Relaxed point defects in BaSrSn (Pnma)

Each is one defect in a periodic cell, named by the atoms that it adds and removes. Nearby atoms may have rearranged, and its site needn't be the most stable one. Unless it was free, the lattice is the bulk crystal's, which may come from another functional.

One interstitial Sn atom (Ba16Sn17Sr16, charge +2), relaxed in r2SCAN+rVV10:
49
Lattice="-8.8759 0 10.0933 -8.8759 0 -10.0933 -8.8759 -10.9166 0" pbc="T T T"
Sr -16.52 -9.478 -9.366
Ba -13.525 -6.799 -8.288
Ba -9.095 -1.333 -6.947
Sn -15.438 -9.52 -6.111
Sn -15.42 -4.089 -6.086
Sr -12.026 -4.088 -5.819
Sr -14.624 -6.829 -4.284
Sr -14.627 -1.366 -4.268
Sr -5.703 -1.343 -4.302
Sn -11.18 -6.783 -3.999
Sn -11.187 -1.402 -3.984
Ba -8.634 -4.101 -3.306
Ba -17.549 -9.608 -3.228
Ba -17.533 -4.103 -3.226
Ba -13.179 -4.09 -1.926
Ba -13.119 -9.581 -1.848
Ba -21.984 -9.529 -1.824
Sn -15.658 -6.84 -1.063
Sn -6.826 -6.783 -1.11
Sn -6.825 -1.411 -1.109
Sn -15.681 -1.294 -1.055
Sr -19.073 -6.811 -0.781
Sr -10.255 -6.832 -0.781
Sr -10.249 -1.383 -0.771
Sr -16.606 -4.075 0.648
Sr -16.487 -9.623 0.714
Sr -7.499 -4.106 0.784
Sn -10.976 -9.594 1.063
Sn -19.816 -9.521 1.06
Sn -19.919 -4.093 1.062
Sn -10.786 -4.118 1.197
Sn -13.586 -4.098 1.378
Ba -4.654 -1.396 1.815
Ba -13.589 -7.363 1.898
Ba -13.578 -0.826 1.889
Ba -17.956 -6.845 3.142
Ba -9.054 -6.855 3.296
Ba -9.055 -1.316 3.275
Sn -15.246 -4.096 3.852
Sn -15.421 -9.599 3.971
Sr -11.954 -9.613 4.331
Sr -20.83 -9.477 4.329
Sr -11.867 -4.092 4.406
Sr -14.578 -6.862 5.799
Sn -11.219 -6.88 6.138
Sn -11.217 -1.31 6.118
Ba -17.535 -9.518 6.846
Ba -13.115 -4.094 8.279
Sr -10.21 -1.362 9.296

One interstitial Sn atom (Ba16Sn17Sr16, charge +4), relaxed in r2SCAN+rVV10:
49
Lattice="-8.8759 0 10.0933 -8.8759 0 -10.0933 -8.8759 -10.9166 0" pbc="T T T"
Sr -16.571 -9.571 -9.329
Ba -13.452 -7.041 -8.134
Ba -9.232 -1.42 -6.886
Sn -15.676 -9.544 -6.079
Sn -15.506 -4.173 -6.095
Sr -12.182 -4.109 -5.823
Sn -12.991 -9.552 -5.181
Sr -14.743 -1.377 -4.334
Sn -11.431 -7.144 -4.218
Sr -14.844 -6.815 -4.19
Sr -5.968 -1.375 -4.196
Sn -11.327 -1.425 -3.996
Ba -17.613 -4.137 -3.189
Ba -8.744 -4.089 -3.186
Ba -17.809 -9.554 -3.112
Ba -22.073 -9.565 -1.878
Ba -13.248 -3.97 -1.774
Ba -13.253 -9.551 -1.653
Sn -6.869 -6.911 -1.1
Sn -15.753 -1.284 -1.109
Sn -15.747 -6.736 -1.008
Sn -6.866 -1.446 -1.008
Sr -10.353 -6.867 -0.813
Sr -19.137 -6.743 -0.772
Sr -10.259 -1.442 -0.791
Sr -16.473 -9.548 0.717
Sr -7.544 -4.283 0.714
Sr -16.41 -3.912 0.721
Sn -19.864 -9.569 0.853
Sn -11.045 -9.57 1.093
Sn -11.038 -4.151 1.051
Sn -19.916 -4.048 1.069
Ba -13.571 -6.788 1.816
Ba -4.714 -1.394 1.835
Ba -13.423 -1.168 1.968
Ba -17.853 -6.354 3.022
Ba -8.992 -1.801 2.991
Ba -9.231 -6.764 3.191
Sr -18.89 -9.527 3.913
Sn -15.542 -9.549 3.966
Sn -15.485 -4.017 4.005
Sr -12.119 -9.553 4.28
Sr -12.15 -4.084 4.271
Sr -14.716 -6.834 5.769
Sn -11.418 -1.042 5.85
Sn -11.302 -6.782 6.1
Ba -17.44 -9.571 7.101
Ba -13.272 -4.203 8.314
Sr -10.363 -1.355 9.278

One interstitial Sn atom (Ba16Sn17Sr16, charge -2), relaxed in r2SCAN+rVV10:
49
Lattice="-8.8759 0 10.0933 -8.8759 0 -10.0933 -8.8759 -10.9166 0" pbc="T T T"
Sr -16.413 -9.494 -9.276
Ba -13.531 -6.79 -8.163
Ba -9.007 -1.422 -6.943
Sn -15.324 -9.5 -6.095
Sn -15.268 -4.081 -6.113
Sr -11.912 -4.06 -5.796
Sr -14.629 -1.382 -4.27
Sr -5.789 -1.3 -4.272
Sr -14.387 -6.779 -4.132
Sn -10.986 -6.81 -4.053
Sn -11.195 -1.368 -3.934
Ba -17.652 -9.584 -3.353
Ba -17.646 -3.991 -3.427
Ba -8.674 -4.097 -3.158
Ba -13.012 -9.705 -1.783
Ba -22.054 -9.591 -1.81
Sn -16.65 -6.78 -1.814
Ba -12.962 -3.861 -1.748
Sn -6.776 -6.782 -0.996
Sn -15.619 -1.352 -1.025
Sn -6.754 -1.297 -1.023
Sr -19.592 -6.784 -0.808
Sr -10.502 -6.793 -0.67
Sr -10.087 -1.266 -0.696
Sn -14.147 -6.767 -0.56
Sr -16.313 -9.233 0.585
Sr -16.319 -4.342 0.589
Sr -7.524 -4.083 0.82
Sn -19.852 -9.532 1.091
Sn -19.838 -4.057 1.093
Sn -10.836 -9.648 1.164
Sn -10.82 -3.95 1.207
Ba -13.508 -1.36 1.856
Ba -4.638 -1.313 1.852
Ba -13.132 -6.825 2.39
Ba -17.902 -6.801 3.113
Ba -9.009 -1.231 3.167
Ba -8.916 -6.776 3.434
Sn -15.405 -9.554 3.996
Sn -15.444 -4.038 4.001
Sr -11.982 -9.628 4.333
Sr -20.826 -9.523 4.293
Sr -12.046 -3.949 4.338
Sr -14.79 -6.801 5.874
Sn -11.431 -6.784 5.994
Sn -11.209 -1.296 6.151
Ba -17.562 -9.515 6.927
Ba -13.171 -3.983 8.274
Sr -10.088 -1.401 9.375

One interstitial Sn atom (Ba16Sn17Sr16, charge -4), relaxed in r2SCAN+rVV10:
49
Lattice="-8.8759 0 10.0933 -8.8759 0 -10.0933 -8.8759 -10.9166 0" pbc="T T T"
Sr -16.325 -9.509 -9.432
Ba -13.52 -6.775 -8.302
Ba -8.969 -1.352 -7.016
Sn -15.408 -9.558 -6.217
Sn -15.144 -4.17 -6.022
Sr -11.751 -4.167 -5.887
Sr -5.846 -1.342 -4.355
Sr -14.457 -7.032 -4.349
Sr -14.157 -1.375 -4.316
Sn -10.935 -1.37 -4.199
Sn -11.119 -6.973 -4.133
Ba -17.473 -4.304 -3.169
Ba -17.499 -9.551 -3.113
Ba -8.658 -4.103 -3.15
Ba -22.123 -9.312 -2.098
Ba -13.265 -4.314 -2.055
Ba -13.182 -9.668 -1.728
Sn -15.62 -1.386 -1.338
Sn -6.896 -1.356 -1.174
Sn -15.72 -6.962 -1.08
Sn -6.834 -6.666 -1.083
Sr -19.121 -6.754 -0.875
Sr -10.513 -1.33 -0.945
Sr -10.21 -6.874 -0.847
Sn -20.233 -9.314 0.699
Sr -16.307 -4.131 0.71
Sn -11.284 -4.247 0.765
Sn -10.84 -9.569 1.018
Sn -19.722 -4.091 1.033
Sr -7.84 -3.722 0.977
Sr -16.987 -10.168 1.133
Ba -13.614 -1.311 1.625
Ba -13.545 -6.936 1.774
Ba -4.544 -1.324 1.791
Sn -10.291 -1.82 2.241
Ba -17.871 -6.961 3.097
Ba -8.995 -6.693 3.154
Sn -15.432 -4.076 3.922
Sn -15.158 -9.53 4.035
Sr -20.627 -9.947 4.058
Sr -11.736 -9.473 4.221
Sr -11.93 -3.874 4.224
Ba -8.439 -1.413 4.811
Sr -14.568 -6.682 5.741
Sn -11.188 -6.721 5.985
Sn -11.491 -1.363 6.528
Ba -17.608 -9.414 6.85
Ba -13.176 -3.953 8.33
Sr -10.041 -1.386 9.369

One interstitial Sn atom (Ba16Sn17Sr16, charge +1, atomic moments summing to 0.4 μB), relaxed in r2SCAN+rVV10:
49
Lattice="-8.8759 0 10.0933 -8.8759 0 -10.0933 -8.8759 -10.9166 0" pbc="T T T"
Sr -16.537 -9.484 -9.374
Ba -13.521 -6.807 -8.29
Ba -9.09 -1.339 -6.931
Sn -15.432 -9.508 -6.121
Sn -15.412 -4.091 -6.086
Sr -12.023 -4.089 -5.816
Sr -14.612 -6.828 -4.278
Sr -14.625 -1.362 -4.268
Sr -5.711 -1.332 -4.304
Sn -11.179 -6.788 -3.997
Sn -11.186 -1.408 -3.98
Ba -8.626 -4.103 -3.323
Ba -17.558 -9.584 -3.226
Ba -17.538 -4.103 -3.231
Ba -13.122 -9.572 -1.849
Ba -21.993 -9.531 -1.828
Ba -13.201 -4.097 -1.843
Sn -15.686 -6.89 -1.102
Sn -6.818 -6.784 -1.109
Sn -6.816 -1.412 -1.109
Sn -15.705 -1.275 -1.09
Sr -19.065 -6.82 -0.796
Sr -10.239 -6.823 -0.773
Sr -10.239 -1.386 -0.762
Sr -16.553 -4.089 0.639
Sr -16.499 -9.621 0.71
Sr -7.506 -4.103 0.786
Sn -10.984 -9.608 1.058
Sn -19.825 -9.511 1.057
Sn -19.895 -4.101 1.058
Sn -10.737 -4.118 1.227
Sn -13.552 -4.076 1.469
Ba -13.571 -7.32 1.849
Ba -4.643 -1.387 1.811
Ba -13.587 -0.842 1.843
Ba -17.948 -6.84 3.146
Ba -9.063 -6.841 3.288
Ba -9.068 -1.332 3.265
Sn -15.289 -4.088 3.9
Sn -15.419 -9.599 3.963
Sr -11.959 -9.614 4.326
Sr -20.832 -9.485 4.318
Sr -11.878 -4.088 4.421
Sr -14.589 -6.869 5.788
Sn -11.234 -6.876 6.129
Sn -11.222 -1.311 6.119
Ba -17.545 -9.531 6.851
Ba -13.125 -4.1 8.277
Sr -10.205 -1.362 9.291

One interstitial Sn atom (Ba16Sn17Sr16, charge +3, atomic moments summing to 0.4 μB), relaxed in r2SCAN+rVV10:
49
Lattice="-8.8759 0 10.0933 -8.8759 0 -10.0933 -8.8759 -10.9166 0" pbc="T T T"
Sr -16.57 -9.569 -9.351
Ba -13.429 -7.1 -8.092
Ba -9.225 -1.409 -6.882
Sn -15.72 -9.549 -6.077
Sn -15.504 -4.176 -6.083
Sr -12.174 -4.123 -5.831
Sn -12.993 -9.555 -5.217
Sr -14.745 -1.372 -4.333
Sn -11.412 -7.128 -4.199
Sr -14.838 -6.831 -4.179
Sr -5.958 -1.365 -4.179
Sn -11.338 -1.431 -4.004
Ba -17.621 -4.129 -3.187
Ba -8.752 -4.092 -3.187
Ba -17.818 -9.553 -3.089
Ba -22.079 -9.558 -1.892
Ba -13.252 -3.978 -1.777
Ba -13.243 -9.544 -1.675
Sn -6.87 -6.903 -1.109
Sn -15.747 -1.293 -1.114
Sn -15.748 -6.729 -0.998
Sn -6.867 -1.458 -0.997
Sr -10.345 -6.864 -0.805
Sr -19.139 -6.738 -0.78
Sr -10.263 -1.448 -0.795
Sr -16.475 -9.551 0.702
Sr -7.534 -4.294 0.727
Sr -16.399 -3.904 0.728
Sn -19.843 -9.565 0.795
Sn -11.042 -9.567 1.102
Sn -11.037 -4.152 1.054
Sn -19.913 -4.043 1.062
Ba -13.564 -6.804 1.815
Ba -4.698 -1.393 1.827
Ba -13.421 -1.104 2.001
Ba -17.851 -6.352 3.008
Ba -8.985 -1.805 2.987
Ba -9.225 -6.781 3.2
Sr -18.931 -9.535 3.89
Sn -15.558 -9.543 3.961
Sn -15.489 -4.009 4.017
Sr -12.126 -9.556 4.276
Sr -12.158 -4.072 4.269
Sr -14.726 -6.825 5.767
Sn -11.401 -1.061 5.869
Sn -11.318 -6.782 6.095
Ba -17.462 -9.567 7.098
Ba -13.259 -4.207 8.322
Sr -10.353 -1.346 9.286

One interstitial Sn atom (Ba16Sn17Sr16, charge -1, atomic moments summing to 0.5 μB), relaxed in r2SCAN+rVV10:
49
Lattice="-8.8759 0 10.0933 -8.8759 0 -10.0933 -8.8759 -10.9166 0" pbc="T T T"
Sr -16.434 -9.499 -9.282
Ba -13.544 -6.795 -8.164
Ba -9.005 -1.426 -6.939
Sn -15.333 -9.51 -6.1
Sn -15.299 -4.07 -6.104
Sr -11.926 -4.066 -5.812
Sr -14.639 -1.369 -4.274
Sr -5.789 -1.307 -4.279
Sr -14.382 -6.788 -4.172
Sn -10.995 -6.81 -4.051
Sn -11.192 -1.381 -3.935
Ba -17.64 -4.005 -3.376
Ba -17.636 -9.604 -3.335
Ba -8.665 -4.098 -3.165
Ba -12.975 -9.719 -1.824
Ba -22.064 -9.594 -1.808
Sn -16.6 -6.791 -1.804
Ba -12.942 -3.839 -1.798
Sn -6.779 -6.782 -0.986
Sn -15.621 -1.367 -1.026
Sn -6.755 -1.277 -1.026
Sr -19.601 -6.776 -0.801
Sr -10.456 -6.791 -0.682
Sr -10.094 -1.271 -0.696
Sn -14.127 -6.753 -0.589
Sr -16.324 -9.265 0.635
Sr -16.324 -4.323 0.631
Sr -7.543 -4.078 0.815
Sn -19.836 -9.524 1.077
Sn -19.836 -4.055 1.085
Sn -10.888 -9.622 1.151
Sn -10.861 -3.969 1.183
Ba -13.517 -1.354 1.847
Ba -4.641 -1.316 1.849
Ba -13.115 -6.811 2.438
Ba -17.913 -6.793 3.134
Ba -9.008 -1.237 3.171
Ba -8.907 -6.781 3.433
Sn -15.408 -9.546 3.991
Sn -15.431 -4.043 4.002
Sr -11.991 -9.637 4.347
Sr -20.823 -9.519 4.274
Sr -12.035 -3.943 4.343
Sr -14.789 -6.802 5.886
Sn -11.421 -6.785 6
Sn -11.203 -1.293 6.153
Ba -17.542 -9.507 6.919
Ba -13.185 -3.975 8.283
Sr -10.094 -1.397 9.381

One interstitial Sn atom (Ba16Sn17Sr16, charge -3, atomic moments summing to 0.3 μB), loosely relaxed in r2SCAN+rVV10:
49
Lattice="-8.8759 0 10.0933 -8.8759 0 -10.0933 -8.8759 -10.9166 0" pbc="T T T"
Sr -16.336 -9.499 -9.415
Ba -13.51 -6.781 -8.293
Ba -8.971 -1.362 -7.005
Sn -15.403 -9.56 -6.207
Sn -15.155 -4.16 -6
Sr -11.759 -4.166 -5.889
Sr -14.463 -7.019 -4.36
Sr -5.842 -1.357 -4.359
Sr -14.163 -1.351 -4.32
Sn -10.945 -1.369 -4.201
Sn -11.127 -6.961 -4.115
Ba -17.496 -4.314 -3.174
Ba -8.638 -4.106 -3.172
Ba -17.491 -9.56 -3.136
Ba -22.113 -9.319 -2.053
Ba -13.263 -4.275 -2.081
Ba -13.178 -9.686 -1.782
Sn -15.621 -1.379 -1.341
Sn -6.881 -1.354 -1.175
Sn -15.697 -6.955 -1.092
Sn -6.84 -6.668 -1.067
Sr -10.471 -1.334 -0.956
Sr -19.111 -6.764 -0.861
Sr -10.208 -6.856 -0.845
Sn -20.209 -9.331 0.726
Sr -16.312 -4.143 0.706
Sn -11.281 -4.241 0.777
Sn -10.855 -9.552 1.014
Sn -19.716 -4.087 1.029
Sr -7.825 -3.73 0.975
Sr -16.945 -10.136 1.112
Ba -13.644 -1.32 1.626
Ba -13.565 -6.955 1.798
Ba -4.553 -1.351 1.763
Sn -10.312 -1.854 2.215
Ba -17.886 -6.965 3.132
Ba -9.006 -6.69 3.158
Sn -15.428 -4.082 3.91
Sn -15.159 -9.517 4.032
Sr -20.641 -9.931 4.082
Sr -11.758 -9.473 4.212
Sr -11.941 -3.883 4.233
Ba -8.463 -1.387 4.772
Sr -14.568 -6.686 5.748
Sn -11.187 -6.729 5.99
Sn -11.477 -1.375 6.523
Ba -17.588 -9.414 6.863
Ba -13.168 -3.962 8.336
Sr -10.04 -1.376 9.374

One interstitial Ba atom (Ba17Sn16Sr16, charge +1, atomic moments summing to 0.3 μB), relaxed in r2SCAN+rVV10:
49
Lattice="-8.8759 0 10.0933 -8.8759 0 -10.0933 -8.8759 -10.9166 0" pbc="T T T"
Sr -16.483 -9.55 -9.336
Ba -13.551 -6.913 -8.265
Ba -8.997 -1.243 -6.846
Sn -15.387 -9.479 -6.068
Sn -15.369 -4.08 -6.022
Sr -11.927 -4.108 -5.958
Sr -5.718 -1.332 -4.284
Sr -14.623 -6.785 -4.216
Sr -14.644 -1.375 -4.211
Sn -11.149 -6.788 -3.988
Sn -11.152 -1.403 -4.007
Ba -17.539 -9.552 -3.203
Ba -17.521 -4.092 -3.162
Ba -8.612 -4.104 -3.221
Ba -12.794 -4.037 -2.303
Ba -13.131 -9.493 -1.808
Ba -22.018 -9.655 -1.734
Sn -6.774 -6.87 -1.1
Sn -6.76 -1.326 -1.091
Sn -15.666 -6.721 -0.913
Sn -15.724 -1.474 -0.939
Sr -19.171 -6.858 -0.823
Sr -10.159 -6.817 -0.736
Sr -10.193 -1.382 -0.731
Ba -14.036 -4.042 0.745
Sr -16.451 -9.573 0.754
Sr -7.334 -4.104 0.771
Sn -20.258 -4.123 0.913
Sr -17.129 -4.095 0.869
Sn -10.964 -9.598 1.094
Sn -19.795 -9.518 1.097
Sn -10.733 -4.123 1.085
Ba -4.657 -1.326 1.854
Ba -13.421 -7.213 1.994
Ba -13.401 -0.951 1.951
Ba -17.872 -6.934 3.227
Ba -9.016 -6.781 3.247
Ba -9.035 -1.404 3.227
Sn -15.453 -4.081 3.92
Sn -15.387 -9.602 3.999
Sr -11.955 -4.077 4.266
Sr -11.936 -9.623 4.377
Sr -20.81 -9.471 4.357
Sr -14.616 -6.865 5.805
Sn -11.227 -6.836 6.069
Sn -11.207 -1.344 6.067
Ba -17.546 -9.554 6.895
Ba -13.19 -4.113 8.123
Sr -10.347 -1.349 9.277

Sn in place of one Ba atom (Ba15Sn17Sr16, charge -2), relaxed in r2SCAN+rVV10:
48
Lattice="-8.8759 0 10.0933 -8.8759 0 -10.0933 -8.8759 -10.9166 0" pbc="T T T"
Sr -16.412 -9.554 -9.417
Ba -13.418 -6.926 -8.306
Ba -9.016 -0.974 -6.613
Sn -15.105 -9.554 -6.356
Sn -15.382 -4.181 -6.001
Sr -11.928 -4.112 -5.824
Sr -14.777 -1.343 -4.298
Sr -14.699 -6.98 -4.202
Sr -5.805 -1.214 -4.203
Sn -11.196 -6.796 -3.95
Sn -11.405 -1.296 -4.019
Sn -18.608 -9.527 -3.736
Ba -17.537 -4.093 -3.142
Ba -8.657 -4.114 -3.142
Ba -21.938 -9.548 -1.801
Ba -13.099 -9.535 -1.764
Ba -13.113 -3.979 -1.836
Sn -6.832 -6.832 -1.088
Sn -15.709 -1.354 -1.083
Sr -18.794 -7.195 -1.016
Sr -9.896 -0.983 -1.045
Sn -15.461 -6.64 -0.921
Sn -6.568 -1.541 -0.924
Sr -10.239 -6.772 -0.705
Sr -16.269 -9.556 0.633
Sr -7.572 -4.22 0.888
Sr -16.471 -3.973 0.887
Sn -19.831 -4.253 0.993
Sn -10.936 -3.943 1.001
Sn -10.965 -9.555 1.055
Sn -19.739 -9.559 1.164
Ba -13.413 -1.279 1.784
Ba -13.46 -6.632 1.872
Ba -4.589 -1.555 1.888
Ba -17.953 -6.857 3.102
Ba -9.084 -1.332 3.083
Ba -9.024 -7.211 3.484
Sn -15.553 -9.552 3.96
Sr -12.227 -9.549 4.118
Sn -15.387 -4.005 4.082
Sr -11.929 -4.079 4.26
Sr -20.753 -9.556 4.355
Sr -14.78 -6.854 5.787
Sn -11.428 -6.884 6.095
Sn -11.185 -1.411 6.129
Ba -17.599 -9.562 6.916
Ba -13.113 -4.201 8.251
Sr -10.255 -1.408 9.386

Sn in place of one Ba atom (Ba15Sn17Sr16, charge -4), relaxed in r2SCAN+rVV10:
48
Lattice="-8.8759 0 10.0933 -8.8759 0 -10.0933 -8.8759 -10.9166 0" pbc="T T T"
Sr -16.466 -9.62 -9.383
Ba -13.471 -6.99 -8.321
Ba -9.048 -0.968 -6.504
Sn -15.075 -9.643 -6.409
Sn -15.463 -4.277 -6.07
Sr -12.081 -4.346 -5.825
Sr -14.81 -1.48 -4.292
Sr -5.743 -1.248 -4.225
Sr -14.998 -7.161 -4.128
Sn -11.531 -1.649 -4.074
Sn -11.204 -6.92 -3.912
Sn -18.228 -8.626 -3.836
Ba -17.632 -4.282 -3.25
Ba -8.835 -4.095 -3.117
Ba -21.892 -9.495 -1.907
Ba -13.104 -4.035 -1.791
Ba -13.074 -9.544 -1.75
Sr -9.63 -0.406 -1.663
Sn -15.717 -1.369 -1.084
Sn -6.878 -6.872 -1.03
Sr -18.736 -7.069 -0.946
Sn -6.511 -1.474 -0.917
Sr -10.286 -6.854 -0.675
Sn -15.355 -6.631 -0.745
Sr -16.186 -9.546 0.736
Sr -7.588 -4.174 0.803
Sr -16.43 -3.957 0.922
Sn -19.831 -4.286 1.021
Sn -19.681 -9.573 1.074
Sn -10.937 -4.064 1.067
Sn -11.007 -9.639 1.152
Ba -13.327 -1.266 1.622
Ba -4.514 -1.546 2.001
Ba -13.419 -6.728 2.06
Ba -9.088 -1.381 2.958
Ba -17.932 -6.856 3.107
Ba -9.048 -7.001 3.315
Sn -15.467 -9.596 4.024
Sn -15.479 -4.006 4.15
Sr -12.053 -3.97 4.244
Sr -20.74 -9.582 4.307
Sr -12.02 -9.592 4.423
Sr -14.896 -6.842 5.839
Sn -11.575 -6.657 6.107
Sn -11.147 -1.39 6.121
Ba -17.581 -9.646 6.917
Ba -13.147 -4.205 8.273
Sr -10.252 -1.468 9.39

Sn in place of one Ba atom (Ba15Sn17Sr16, charge -1, atomic moments summing to 0.4 μB), relaxed in r2SCAN+rVV10:
48
Lattice="-8.8759 0 10.0933 -8.8759 0 -10.0933 -8.8759 -10.9166 0" pbc="T T T"
Sr -16.425 -9.554 -9.412
Ba -13.434 -6.875 -8.284
Ba -9.014 -1.124 -6.732
Sn -15.262 -9.549 -6.243
Sn -15.373 -4.157 -6.016
Sr -11.927 -4.104 -5.818
Sr -14.732 -1.331 -4.305
Sr -14.702 -6.934 -4.178
Sr -5.825 -1.257 -4.18
Sn -11.309 -1.261 -4.054
Sn -11.211 -6.802 -3.958
Sn -18.471 -9.529 -3.624
Ba -17.529 -4.071 -3.154
Ba -8.643 -4.139 -3.154
Ba -21.947 -9.554 -1.809
Ba -13.113 -9.54 -1.754
Ba -13.111 -3.996 -1.817
Sn -6.809 -6.832 -1.084
Sn -15.688 -1.351 -1.082
Sr -18.836 -7.131 -0.965
Sr -9.931 -1.052 -0.999
Sn -15.485 -6.652 -0.93
Sn -6.587 -1.531 -0.927
Sr -10.231 -6.778 -0.723
Sr -16.345 -9.555 0.596
Sr -7.565 -4.188 0.863
Sr -16.462 -4.003 0.861
Sn -10.948 -9.554 1.046
Sn -19.828 -4.23 1.011
Sn -10.938 -3.963 1.015
Sn -19.826 -9.563 1.167
Ba -13.429 -1.323 1.809
Ba -13.479 -6.677 1.857
Ba -4.599 -1.512 1.875
Ba -17.958 -6.861 3.124
Ba -9.09 -1.328 3.112
Ba -9.009 -7.06 3.377
Sn -15.515 -9.551 3.931
Sr -12.171 -9.545 4.122
Sn -15.383 -4.031 4.067
Sr -11.94 -4.083 4.264
Sr -20.814 -9.556 4.379
Sr -14.735 -6.868 5.785
Sn -11.33 -6.915 6.06
Sn -11.21 -1.407 6.123
Ba -17.593 -9.563 6.908
Ba -13.105 -4.184 8.264
Sr -10.245 -1.402 9.367

Sn in place of one Ba atom (Ba15Sn17Sr16, charge -3, atomic moments summing to 0.4 μB), relaxed in r2SCAN+rVV10:
48
Lattice="-8.8759 0 10.0933 -8.8759 0 -10.0933 -8.8759 -10.9166 0" pbc="T T T"
Sr -16.469 -9.609 -9.405
Ba -13.497 -6.979 -8.304
Ba -9.04 -1.176 -6.661
Sn -15.16 -9.656 -6.402
Sn -15.456 -4.247 -6.064
Sr -12.069 -4.309 -5.834
Sr -14.76 -1.438 -4.298
Sr -14.93 -7.13 -4.173
Sr -5.796 -1.261 -4.227
Sn -11.449 -1.592 -4.106
Sn -11.235 -6.916 -3.92
Sn -18.128 -8.582 -3.637
Ba -17.596 -4.237 -3.225
Ba -8.805 -4.127 -3.126
Ba -21.869 -9.486 -1.884
Ba -13.087 -9.57 -1.753
Ba -13.09 -4.027 -1.833
Sr -9.687 -0.517 -1.533
Sn -6.86 -6.86 -1.05
Sn -15.719 -1.375 -1.102
Sn -6.531 -1.479 -0.917
Sr -18.843 -6.999 -0.811
Sn -15.43 -6.667 -0.845
Sr -10.267 -6.854 -0.687
Sr -16.248 -9.54 0.715
Sr -7.6 -4.166 0.807
Sr -16.421 -3.998 0.879
Sn -19.823 -4.236 1.049
Sn -10.952 -4.043 1.031
Sn -19.714 -9.573 1.126
Sn -10.996 -9.622 1.144
Ba -13.35 -1.278 1.642
Ba -13.439 -6.753 1.979
Ba -4.54 -1.502 1.985
Ba -9.108 -1.377 3.001
Ba -17.943 -6.869 3.174
Ba -9.027 -7.002 3.343
Sn -15.421 -9.575 3.998
Sn -15.462 -4.042 4.111
Sr -12.035 -3.997 4.232
Sr -20.808 -9.598 4.321
Sr -11.969 -9.581 4.408
Sr -14.822 -6.847 5.834
Sn -11.504 -6.674 6.135
Sn -11.18 -1.401 6.118
Ba -17.582 -9.637 6.89
Ba -13.139 -4.172 8.282
Sr -10.252 -1.451 9.369

Sn in place of one Sr atom (Ba16Sn17Sr15, charge -2), relaxed in r2SCAN+rVV10:
48
Lattice="-8.8759 0 10.0933 -8.8759 0 -10.0933 -8.8759 -10.9166 0" pbc="T T T"
Ba -13.642 -7.198 -8.297
Ba -9.005 -1.032 -7.064
Sn -15.425 -4.128 -6.106
Sr -11.987 -4.13 -5.919
Sn -15.297 -9.557 -5.849
Sr -14.619 -1.401 -4.33
Sr -14.623 -6.784 -4.239
Sr -5.744 -1.441 -4.244
Sn -11.197 -1.391 -4.029
Sn -11.191 -6.795 -3.945
Ba -17.574 -9.573 -3.174
Ba -17.626 -4.127 -3.219
Ba -8.744 -4.092 -3.235
Ba -13.226 -9.556 -1.865
Ba -13.076 -4.094 -1.83
Ba -22.016 -9.559 -1.743
Sn -6.771 -6.872 -1.102
Sn -6.819 -1.436 -1.051
Sn -15.646 -1.308 -1.14
Sn -15.692 -6.773 -1.032
Sr -10.207 -1.377 -0.755
Sr -10.117 -7.033 -0.705
Sr -19.069 -6.831 -0.748
Sn -24.98 -9.547 0.327
Sr -16.28 -9.567 0.799
Sr -7.562 -4.148 0.798
Sr -16.413 -4.041 0.787
Sn -10.936 -4.159 0.981
Sn -19.78 -4.038 0.991
Sn -19.725 -9.569 1.111
Sn -11.443 -9.568 1.113
Ba -13.512 -6.795 1.813
Ba -4.631 -1.413 1.799
Ba -13.666 -1.006 1.788
Ba -8.964 -7.194 3.021
Ba -17.935 -6.82 3.207
Ba -9.074 -1.367 3.214
Sn -15.415 -4.08 3.973
Sn -15.507 -9.543 4.069
Sr -11.974 -4.073 4.175
Sr -20.775 -9.556 4.403
Sr -12.142 -9.554 4.353
Sr -14.612 -6.788 5.79
Sn -11.192 -6.818 6.061
Sn -11.2 -1.417 6.155
Ba -17.53 -9.56 6.932
Ba -13.055 -4.107 8.284
Sr -10.104 -1.153 9.381

Sn in place of one Sr atom (Ba16Sn17Sr15, charge -4), relaxed in r2SCAN+rVV10:
48
Lattice="-8.8759 0 10.0933 -8.8759 0 -10.0933 -8.8759 -10.9166 0" pbc="T T T"
Ba -13.821 -7.323 -8.35
Ba -8.982 -1.052 -7.017
Sn -15.437 -4.141 -6.112
Sr -11.981 -4.182 -5.94
Sn -15.331 -9.562 -5.731
Sr -14.576 -1.433 -4.354
Sr -14.63 -6.754 -4.194
Sr -5.761 -1.472 -4.198
Sn -11.182 -1.432 -4.036
Sn -11.192 -6.817 -3.934
Ba -8.711 -4.167 -3.18
Ba -17.609 -4.048 -3.166
Ba -17.58 -9.575 -3.102
Ba -13.235 -9.557 -1.867
Ba -22.112 -9.555 -1.774
Ba -13.052 -4.069 -1.824
Sn -6.711 -6.689 -1.207
Sn -15.596 -1.487 -1.196
Sn -15.722 -6.822 -1.022
Sn -6.843 -1.368 -1
Sr -10.006 -7.146 -0.689
Sr -19.113 -6.828 -0.734
Sr -10.231 -1.375 -0.742
Sn -25.098 -9.632 0.087
Sr -16.277 -9.544 0.832
Sr -16.405 -4.079 0.767
Sr -7.545 -4.131 0.787
Sn -10.897 -4.207 0.96
Sn -19.75 -3.987 0.978
Sn -19.768 -9.564 1.118
Sn -11.465 -9.559 1.153
Ba -13.489 -6.754 1.794
Ba -4.609 -1.418 1.8
Ba -13.797 -0.974 1.76
Ba -8.969 -7.158 3.104
Ba -17.937 -6.838 3.214
Ba -9.058 -1.314 3.225
Sn -15.399 -4.059 3.948
Sn -15.444 -9.545 4.072
Sr -11.954 -4.022 4.163
Sr -20.831 -9.563 4.381
Sr -12.101 -9.548 4.381
Sr -14.575 -6.746 5.755
Sn -11.166 -6.775 6.062
Sn -11.202 -1.381 6.159
Ba -17.507 -9.545 6.874
Ba -13.045 -4.126 8.298
Sr -10.019 -1.05 9.397
